Relaxed structures: Pca21 ZrO2(110) on F-43m InP(110)

2 cells of ZrO2(110) on 3 of InP(110), with [1-10] along [1-1-2]; the film is strained by +0.2% and −1.4% in the plane and +0.6% along its normal. The learned potential PET-MAD placed the film on the substrate, for up to three pairs of terminations. DFT then relaxed up to 6 Å on each side of the interface, with the rest of the substrate held and the rest of the film rigid, and the same atoms of each slab alone.

The strained slab of Pca21 ZrO2(110) alone (80 O and 40 Zr atoms), relaxed in r2SCAN+rVV10:
120
Lattice="4.162 5.886 0 -8.3241 5.886 0 0 0 30.24" pbc="T T F"
O -0.401 2.714 6.679
O -4.563 5.657 6.679
O -0.236 7.84 6.73
O -4.398 10.783 6.73
O -2.483 4.043 6.875
O -6.645 6.986 6.875
Zr -0.469 4.687 7.111
Zr -4.631 7.63 7.111
Zr -2.47 2.004 7.156
Zr -6.632 4.947 7.156
O 1.341 5.713 7.212
O -2.821 8.656 7.213
O -1.697 6.028 8.083
O -5.859 8.971 8.083
Zr 0.705 1.955 8.469
Zr -3.457 4.898 8.469
Zr 2.891 5.017 8.503
Zr -1.271 7.96 8.503
O -1.312 1.331 8.797
O -5.474 4.274 8.797
O -3.414 2.724 8.913
O -0.089 3.937 8.897
O -7.577 5.667 8.913
O -4.251 6.88 8.897
O 1.625 5.486 10.303
O -2.537 8.429 10.303
O -2.557 4.951 10.355
O -6.72 7.894 10.355
O -0.518 6.874 10.463
O -4.68 9.817 10.463
Zr 1.578 7.585 10.603
Zr -2.584 10.528 10.603
Zr -0.442 4.796 10.746
Zr -4.603 7.739 10.746
O -0.97 2.775 11.216
O -5.132 5.718 11.216
O -3.91 3.04 11.667
O -8.072 5.983 11.667
Zr 2.718 4.804 12.191
Zr -1.444 7.747 12.191
Zr 0.701 1.964 12.319
Zr -3.461 4.907 12.319
O 0.702 4.194 12.443
O -3.46 7.136 12.443
O 1.814 6.737 12.533
O -2.348 9.68 12.533
O -1.445 5.556 12.564
O -5.607 8.499 12.564
O -0.526 2.435 13.997
O -4.688 5.378 13.997
O -0.557 7.8 14.029
O -4.719 10.742 14.029
O -2.689 3.806 14.117
O -6.851 6.749 14.117
Zr -0.59 4.555 14.242
Zr -4.752 7.498 14.242
Zr 1.566 7.591 14.369
Zr -2.596 10.534 14.369
O 1.02 5.6 14.895
O -3.142 8.543 14.895
O -1.913 5.865 15.343
O -6.075 8.808 15.343
Zr 0.553 1.743 15.866
Zr -3.609 4.686 15.866
Zr 2.698 4.789 15.994
Zr -1.464 7.732 15.994
O -1.463 1.132 16.119
O -5.625 4.075 16.119
O -0.351 3.676 16.208
O -4.513 6.619 16.208
O 0.553 8.381 16.24
O -3.61 11.324 16.24
O -2.722 4.738 17.704
O 1.471 5.259 17.673
O -6.884 7.681 17.704
O -2.691 8.202 17.673
O -0.691 6.631 17.793
O -4.854 9.574 17.793
Zr 1.408 7.38 17.918
Zr -2.754 10.323 17.918
Zr -0.599 4.529 18.044
Zr -4.761 7.473 18.044
O -1.145 2.539 18.57
O -5.307 5.482 18.57
O 0.085 8.681 19.018
O -4.077 11.624 19.018
Zr 2.516 4.565 19.482
Zr -1.646 7.508 19.482
Zr 0.566 1.734 19.628
Zr -3.596 4.677 19.628
O 0.529 3.946 19.774
O -3.633 6.889 19.774
O -1.606 5.338 19.934
O 1.668 6.509 19.882
O -5.768 8.281 19.934
O -2.494 9.452 19.882
O -0.675 2.169 21.324
O -4.837 5.112 21.324
O -0.707 7.473 21.334
O -4.869 10.416 21.334
O -2.821 3.601 21.434
O -6.983 6.544 21.434
Zr -0.74 4.291 21.739
Zr -4.902 7.234 21.739
Zr 1.424 7.378 21.762
Zr -2.738 10.321 21.762
O 0.933 5.341 22.153
O -3.229 8.284 22.153
O -1.919 5.534 23.034
O -6.081 8.477 23.034
Zr 0.315 1.523 23.075
Zr -3.846 4.466 23.075
Zr 2.628 4.637 23.114
Zr -1.534 7.58 23.114
O 2.55 6.737 23.362
O -1.612 9.681 23.362
O -0.296 3.355 23.516
O -4.458 6.298 23.516
O 0.342 8.178 23.563
O -3.82 11.121 23.563

The interface (33 In, 80 O, 33 P and 40 Zr atoms), relaxed in r2SCAN+rVV10:
186
Lattice="4.162 5.886 0 -8.3241 5.886 0 0 0 56" pbc="T T F"
P -2.083 4.235 7.487
P 2.079 4.235 7.487
P -2.083 10.121 7.487
In -4.165 5.468 8.148
In -0.003 5.468 8.148
In -4.165 11.354 8.148
In -2.078 2.93 9.707
In -6.24 8.816 9.707
In -2.078 8.816 9.707
P 0.002 1.466 9.807
P -4.16 7.352 9.807
P 0.002 7.352 9.807
P -2.08 4.383 11.841
P 2.082 4.383 11.841
P -2.08 10.269 11.841
In -4.16 5.865 11.901
In 0.002 5.865 11.901
In -4.16 11.752 11.901
P 0 1.472 13.947
In -2.081 2.943 13.947
In 2.081 2.943 13.947
P -4.162 7.357 13.947
P 0 7.357 13.947
In -2.081 8.829 13.947
In 0 0 16.028
P -6.243 4.414 16.028
P -2.081 4.415 16.028
P 2.081 4.415 16.028
In -4.162 5.886 16.028
In 0 5.886 16.028
P 0 1.472 18.109
In -2.081 2.943 18.109
In 2.081 2.943 18.109
P -4.162 7.357 18.109
P 0 7.357 18.109
In -2.081 8.829 18.109
In 0 0 20.19
P -6.243 4.414 20.19
P -2.081 4.415 20.19
P 2.081 4.415 20.19
In -4.162 5.886 20.19
In 0 5.886 20.19
P 0 1.472 22.271
In -2.081 2.943 22.271
In 2.081 2.943 22.271
P -4.162 7.357 22.271
P 0 7.357 22.271
In -2.081 8.829 22.271
P 2.108 4.417 24.346
In -4.15 5.839 24.299
In 0.004 5.843 24.305
P -2.103 10.3 24.349
In 0 0.047 24.382
P -2.072 4.356 24.431
P 0.016 7.311 26.346
P -4.175 7.37 26.357
In -2.038 8.781 26.404
P 0.021 1.537 26.495
In 2.1 2.989 26.453
In -2.127 2.934 26.621
In -4.239 5.521 28.023
In -3.977 11.524 28.281
In 0.003 5.837 28.411
P 2.133 4.424 28.532
P -2.036 9.97 28.623
P -2.118 4.397 28.792
O 0.022 7.421 29.753
O -8.093 6.038 30.443
O -3.217 7.052 31.052
Zr 2.901 4.614 31.167
Zr -1.179 7.74 31.171
O 0.867 4.083 31.267
O -1.287 2.015 31.408
Zr 0.698 1.988 31.417
Zr -3.122 5.049 31.368
O -5.407 8.494 31.353
O -4.978 4.081 31.466
O -1.199 5.65 31.564
O 2.141 5.623 32.823
O -4.023 10.168 32.85
O -2.614 3.864 32.948
O -6.826 6.691 32.865
O 0.122 7.311 32.944
Zr -4.151 7.925 32.901
Zr 0.111 4.991 32.995
O -2.173 8.48 32.966
Zr -6.103 4.729 33.103
Zr -2.022 1.91 33.212
O -4.221 5.876 33.291
O -0.011 2.906 33.456
O -5.636 8.664 34.21
O -1.44 5.727 34.285
Zr 3.171 4.779 34.691
Zr -1.05 7.734 34.716
Zr 1.059 1.702 34.845
Zr -3.09 4.704 34.845
O -1.035 1.029 34.942
O -5.198 4.013 34.873
O 1.072 4.959 35.027
O -3.074 2.603 35.105
O -7.226 5.481 35.055
O -3.153 7.822 35.063
O 0.178 2.748 36.498
O -3.983 5.691 36.498
O -0.728 6.875 36.53
O -4.89 9.818 36.53
O -1.836 4.33 36.618
O -5.998 7.273 36.618
Zr -1.842 2.101 36.743
Zr -6.004 5.044 36.743
Zr 0.177 4.943 36.87
Zr -3.985 7.886 36.87
O 1.871 6.121 37.395
O -2.291 9.064 37.395
O -3.518 2.912 37.843
O -7.68 5.855 37.843
Zr 1.19 1.961 38.367
Zr -2.972 4.904 38.367
Zr 3.195 4.809 38.495
Zr -0.967 7.753 38.495
O 1.094 4.065 38.62
O -3.068 7.008 38.62
O -0.934 2.169 38.709
O -5.096 5.112 38.709
O -0.906 5.635 38.741
O -5.068 8.578 38.741
O -2.725 4.05 40.205
O 2.343 5.809 40.174
O -6.887 6.993 40.205
O -1.819 8.752 40.174
O 0.329 7.391 40.294
O -3.833 10.334 40.294
Zr 0.323 5.162 40.419
Zr -3.839 8.105 40.419
Zr -1.821 2.118 40.545
Zr -5.983 5.061 40.545
O -0.126 3.296 41.071
O -4.288 6.239 41.071
O -1.353 5.973 41.519
O -5.515 8.916 41.519
Zr 3.355 5.022 42.043
Zr -0.807 7.965 42.043
Zr 1.198 1.985 42.171
Zr -2.964 4.928 42.171
O -0.903 1.24 42.295
O -5.065 4.184 42.295
O -2.903 2.81 42.416
O 1.231 5.23 42.385
O -7.065 5.753 42.416
O -2.931 8.173 42.385
O 0.341 2.986 43.842
O -3.821 5.928 43.842
O -0.567 7.114 43.887
O -4.729 10.057 43.887
O -1.663 4.565 43.952
O -5.825 7.508 43.952
Zr -1.691 2.336 44.055
Zr -5.853 5.279 44.055
Zr 0.349 5.23 44.193
Zr -3.813 8.173 44.193
O 2.024 6.399 44.791
O -2.138 9.342 44.791
O -3.392 3.159 45.146
O -7.554 6.102 45.146
Zr 1.357 2.187 45.688
Zr -2.805 5.13 45.688
O -0.791 2.513 46.027
O 1.298 4.318 45.967
Zr 3.399 5.094 46.01
O -4.953 5.456 46.027
O -2.864 7.261 45.967
Zr -0.763 8.037 46.01
O -0.772 5.853 46.109
O -4.934 8.796 46.109
O -2.723 4.245 47.466
O -6.885 7.188 47.466
Zr 0.583 5.419 47.583
O 2.517 6.082 47.633
Zr -3.579 8.362 47.583
O -1.645 9.025 47.633
Zr -1.699 2.583 47.738
Zr -5.862 5.526 47.738
O 0.484 7.506 47.656
O -3.678 10.449 47.656
O -0.249 3.852 48.524
O -4.411 6.795 48.524

The strained slab of Pca21 ZrO2(110) alone (80 O and 40 Zr atoms), relaxed in r2SCAN+rVV10:
120
Lattice="4.162 5.886 0 -8.3241 5.886 0 0 0 32" pbc="T T F"
O 0.077 8.747 6.932
O -4.085 11.69 6.931
Zr 0.803 1.688 7.711
Zr -3.358 4.631 7.711
O 1.039 3.881 7.805
O -1.103 5.38 7.833
O -3.123 6.824 7.805
O -5.264 8.324 7.833
Zr 3.036 4.485 7.864
Zr -1.126 7.428 7.864
O -1.103 2.123 8.005
O -5.264 5.066 8.005
O 2.184 5.613 9.346
O -1.978 8.556 9.346
O -3 3.802 9.432
O -7.163 6.745 9.431
Zr 0.124 4.877 9.452
O 0.159 7.122 9.48
Zr -4.038 7.82 9.452
O -4.003 10.065 9.48
Zr -1.976 1.89 9.767
Zr -6.137 4.833 9.767
O -0.318 3.101 10.324
O -4.48 6.045 10.324
O -1.569 5.749 10.658
O -5.731 8.692 10.658
Zr 3.148 4.769 11.259
Zr -1.014 7.712 11.259
Zr 1.027 1.769 11.398
Zr -3.135 4.712 11.398
O -1.061 0.998 11.507
O -5.223 3.941 11.507
O -3.069 2.577 11.617
O 1.059 5.009 11.572
O -7.231 5.52 11.617
O -3.103 7.952 11.572
O 0.182 2.755 13.041
O -3.98 5.698 13.041
O -0.725 6.882 13.072
O -4.887 9.825 13.072
O -1.832 4.337 13.161
O -5.994 7.279 13.161
Zr -1.838 2.108 13.286
Zr -6 5.051 13.286
Zr 0.18 4.95 13.412
Zr -3.982 7.893 13.412
O 1.875 6.128 13.938
O -2.287 9.071 13.938
O -3.514 2.919 14.386
O -7.676 5.862 14.386
Zr 1.194 1.967 14.91
Zr -2.969 4.91 14.91
Zr 3.199 4.816 15.038
Zr -0.963 7.759 15.038
O 1.097 4.072 15.162
O -3.065 7.015 15.162
O -0.93 2.175 15.252
O -5.092 5.119 15.252
O -0.903 5.642 15.284
O -5.065 8.585 15.284
O -2.722 4.057 16.748
O 2.346 5.816 16.716
O -6.884 7 16.748
O -1.816 8.759 16.716
O 0.332 7.398 16.837
O -3.83 10.341 16.837
Zr 0.326 5.169 16.962
Zr -3.836 8.112 16.962
Zr -1.817 2.125 17.088
Zr -5.98 5.068 17.088
O -0.123 3.303 17.614
O -4.285 6.246 17.614
O -1.35 5.98 18.062
O -5.512 8.923 18.062
Zr 3.358 5.029 18.586
Zr -0.804 7.972 18.586
Zr 1.201 1.991 18.714
Zr -2.961 4.934 18.714
O -0.9 1.247 18.838
O -5.062 4.19 18.838
O 1.234 5.237 18.928
O -2.928 8.18 18.928
O -2.9 2.817 18.959
O -7.062 5.76 18.959
O 0.345 2.992 20.385
O -3.817 5.935 20.385
O -0.563 7.121 20.43
O -4.725 10.064 20.43
O -1.66 4.571 20.495
O -5.822 7.514 20.495
Zr -1.687 2.343 20.598
Zr -5.849 5.286 20.598
Zr 0.352 5.237 20.736
Zr -3.81 8.18 20.736
O 2.027 6.406 21.334
O -2.135 9.349 21.334
O -3.389 3.165 21.688
O -7.551 6.108 21.688
Zr 1.36 2.193 22.231
Zr -2.802 5.136 22.231
O 1.301 4.324 22.51
O -2.861 7.267 22.51
O -0.787 2.52 22.569
Zr 3.402 5.101 22.553
O -4.949 5.463 22.569
Zr -0.76 8.044 22.553
O -0.769 5.86 22.651
O -4.931 8.803 22.651
O -2.719 4.251 24.009
O -6.881 7.194 24.009
Zr 0.586 5.426 24.126
Zr -3.576 8.368 24.126
O 2.52 6.089 24.176
O 0.487 7.513 24.199
O -1.642 9.032 24.176
O -3.675 10.456 24.199
Zr -1.696 2.59 24.281
Zr -5.858 5.533 24.281
O -0.246 3.858 25.067
O -4.408 6.801 25.067
